Relaxed structures from a DFT study of a free-standing (100) film of 8 cation layers cut from rock salt (Fm-3m) ZnO; bare

They can include metastable forms, forms that only their symmetry keeps from distorting, and reference structures, such as a clean host or a free molecule. Many lattices were held, and may come from another functional. Learned potentials proposed many of the starting structures, and made any amorphous part.

A film (8 O and 8 Zn atoms), relaxed in r2SCAN+rVV10:
16
Lattice="3.0118 0 0 0 3.0118 0 0 0 28.9" pbc="T T F"
Zn 1.504 1.495 7.025
O 3.011 2.999 6.978
O 1.506 1.493 9.131
Zn 3.011 3.001 9.116
Zn 1.507 1.496 11.258
O 0.002 3 11.253
O 1.511 1.495 13.386
Zn 0.004 3.003 13.385
Zn 1.513 1.498 15.515
O 0.008 3.002 15.514
O 1.517 1.497 17.647
Zn 0.01 3.005 17.642
Zn 1.518 1.499 19.784
O 0.013 3.004 19.769
O 1.52 1.498 21.922
Zn 0.014 3.006 21.875
